Relaxed structures from a DFT study of Sb on Si's site next to interstitial C in Si (Fd-3m)

They can include metastable forms, forms that only their symmetry keeps from distorting, and reference structures, such as a clean host or a free molecule. Many lattices were held, and may come from another functional. Learned potentials proposed many of the starting structures, and made any amorphous part.

A supercell with the defect (1 C, 1 Sb and 215 Si atoms, charge +1), relaxed in r2SCAN:
217
Lattice="16.3327 0 0 0 0 16.3327 0 -16.3327 0" pbc="T T T"
Si 0.669 -15.658 0.7
Si 6.14 -15.651 0.7
Si 11.55 -15.656 0.688
Si 3.408 -12.919 0.699
Si 8.871 -12.919 0.687
Si 14.276 -12.927 0.693
Si 0.676 -10.194 0.693
Si 6.141 -10.185 0.695
Si 11.567 -10.204 0.675
Si 3.405 -7.47 0.687
Si 8.848 -7.484 0.681
Si 14.286 -7.485 0.675
Si 0.668 -4.79 0.688
Si 6.125 -4.767 0.678
Si 11.566 -4.766 0.682
Si 3.4 -2.058 0.701
Si 14.267 -2.06 0.695
Si 8.849 -2.043 0.679
Si 4.771 -14.287 2.046
Si 10.208 -14.287 2.04
Si 15.641 -14.288 2.045
Si 2.039 -11.557 2.044
Si 7.506 -11.556 2.037
Si 12.917 -11.561 2.043
Si 4.773 -8.823 2.036
Si 10.21 -8.845 2.041
Si 15.645 -8.833 2.044
Si 2.039 -6.126 2.04
Si 7.487 -6.124 2.041
Si 12.928 -6.126 2.041
Si 4.768 -3.416 2.047
Si 10.207 -3.404 2.042
Si 15.64 -3.422 2.038
Si 2.038 -0.687 2.046
Si 7.499 -0.684 2.047
Si 12.907 -0.689 2.036
Si 3.4 -15.65 3.395
Si 8.864 -15.652 3.395
Si 14.263 -15.656 3.38
Si 0.673 -12.923 3.395
Si 6.142 -12.919 3.384
Si 11.549 -12.924 3.394
Si 3.405 -10.18 3.38
Si 8.854 -10.201 3.411
Si 14.28 -10.198 3.394
Si 0.674 -7.466 3.395
Si 6.129 -7.48 3.409
Si 11.568 -7.486 3.403
Si 3.402 -4.782 3.395
Si 8.847 -4.764 3.402
Si 14.284 -4.771 3.411
Si 0.668 -2.059 3.385
Si 6.133 -2.05 3.394
Si 11.564 -2.046 3.408
Si 2.037 -14.285 4.745
Si 7.515 -14.278 4.733
Si 12.897 -14.294 4.73
Si 15.641 -11.557 4.742
Si 4.781 -11.537 4.715
Si 2.045 -8.813 4.731
Si 2.031 -3.43 4.733
Si 4.769 -0.685 4.735
Si 15.621 -0.696 4.716
Si 10.21 -11.563 4.773
Si 7.49 -8.841 4.767
Si 12.928 -8.844 4.766
Si 4.763 -6.129 4.767
Si 10.207 -6.124 4.762
Si 15.648 -6.124 4.774
Si 7.487 -3.404 4.763
Si 12.925 -3.406 4.768
Si 10.214 -0.678 4.766
Si 0.631 -15.663 6.055
Si 6.158 -15.655 6.059
Si 11.571 -15.651 6.129
Si 3.414 -12.88 6.055
Si 8.846 -12.927 6.13
Si 14.24 -12.92 6.062
Si 0.669 -10.158 6.062
Si 6.124 -10.204 6.121
Si 11.573 -10.203 6.133
Si 3.401 -7.487 6.13
Si 8.851 -7.482 6.127
Si 14.286 -7.489 6.132
Si 0.678 -4.762 6.131
Si 6.13 -4.771 6.12
Si 11.565 -4.768 6.127
Si 3.404 -2.075 6.062
Si 8.856 -2.047 6.118
Si 14.288 -2.041 6.122
Si 15.58 -14.293 7.387
Si 4.839 -14.232 7.358
Si 2.045 -11.494 7.385
Si 1.987 -0.747 7.361
Si 10.212 -14.285 7.488
Si 7.481 -11.563 7.488
Si 12.938 -11.573 7.481
Si 4.762 -8.853 7.49
Si 15.656 -8.853 7.481
Si 10.21 -8.844 7.487
Si 2.037 -6.127 7.488
Si 7.486 -6.126 7.488
Si 12.928 -6.125 7.487
Si 4.74 -3.42 7.456
Si 10.21 -3.402 7.488
Si 15.649 -3.395 7.49
Si 7.505 -0.655 7.454
Si 12.938 -0.678 7.491
Si 3.147 -15.386 8.432
Si 0.755 -13 8.596
Si 14.299 -15.631 8.839
Si 6.111 -12.928 8.846
Si 11.576 -12.927 8.848
Si 14.361 -10.277 8.848
Si 3.382 -10.216 8.839
Si 8.848 -10.205 8.847
Si 0.678 -7.493 8.848
Si 6.124 -7.489 8.846
Si 11.59 -7.506 8.85
Si 8.845 -4.763 8.846
Si 14.288 -4.764 8.848
Si 6.155 -2.069 8.756
Si 0.681 -2.025 8.847
Si 11.572 -2.041 8.846
Si 8.852 -15.649 8.85
Si 3.4 -4.768 8.852
C 1.987 -14.227 9.106
Si 7.511 -14.254 10.199
Si 12.935 -14.291 10.209
Si 15.776 -11.692 10.172
Si 4.736 -11.583 10.206
Si 10.221 -11.557 10.204
Si 2.042 -8.852 10.209
Si 12.972 -8.888 10.194
Si 7.483 -8.85 10.21
Si 4.762 -6.13 10.207
Si 10.216 -6.133 10.205
Si 15.64 -6.138 10.204
Si 2.004 -3.428 10.201
Si 7.475 -3.392 10.213
Si 12.932 -3.401 10.21
Si 10.213 -0.679 10.207
Si 15.661 -0.656 10.208
Sb 4.595 -0.513 10.165
Si 2.036 -14.299 10.839
Si 11.572 -15.65 11.569
Si 8.866 -12.908 11.573
Si 14.323 -12.948 11.561
Si 0.699 -10.241 11.562
Si 6.113 -10.217 11.564
Si 11.587 -10.21 11.565
Si 3.4 -7.489 11.57
Si 8.848 -7.489 11.566
Si 14.292 -7.506 11.565
Si 0.657 -4.783 11.574
Si 6.118 -4.766 11.566
Si 11.57 -4.767 11.567
Si 8.848 -2.036 11.566
Si 14.296 -2.034 11.566
Si 6.209 -15.53 11.678
Si 3.28 -2.127 11.68
Si 0.57 -15.765 11.805
Si 3.511 -12.831 11.802
Si 10.213 -14.288 12.928
Si 7.489 -11.561 12.931
Si 12.953 -11.576 12.916
Si 15.66 -8.87 12.916
Si 4.765 -8.845 12.93
Si 10.219 -8.846 12.922
Si 2.038 -6.13 12.928
Si 7.49 -6.122 12.926
Si 12.929 -6.137 12.922
Si 10.205 -3.407 12.926
Si 15.643 -3.407 12.933
Si 12.926 -0.682 12.931
Si 15.59 -14.275 13.041
Si 2.026 -11.511 13.038
Si 4.771 -3.419 12.955
Si 7.502 -0.688 12.954
Si 4.82 -14.271 13.086
Si 2.02 -0.737 13.086
Si 14.243 -15.669 14.348
Si 8.858 -15.644 14.3
Si 0.672 -12.923 14.348
Si 11.579 -12.928 14.283
Si 3.418 -10.164 14.345
Si 8.854 -10.199 14.284
Si 14.293 -10.21 14.29
Si 0.677 -7.498 14.282
Si 6.128 -7.484 14.286
Si 11.568 -7.486 14.29
Si 3.392 -4.776 14.302
Si 8.847 -4.765 14.29
Si 14.281 -4.774 14.285
Si 6.121 -2.039 14.305
Si 11.565 -2.047 14.287
Si 3.41 -15.662 14.363
Si 6.18 -12.892 14.374
Si 0.64 -2.099 14.375
Si 10.217 -11.564 15.639
Si 7.494 -8.839 15.646
Si 12.929 -8.846 15.647
Si 4.768 -6.127 15.65
Si 15.647 -6.134 15.64
Si 12.922 -3.411 15.646
Si 10.209 -0.684 15.65
Si 2.038 -14.288 15.692
Si 7.518 -14.291 15.688
Si 12.902 -14.286 15.68
Si 15.637 -11.554 15.681
Si 4.774 -11.544 15.69
Si 2.036 -8.821 15.678
Si 10.208 -6.125 15.652
Si 2.041 -3.435 15.69
Si 7.489 -3.406 15.653
Si 4.777 -0.694 15.694
Si 15.627 -0.69 15.69
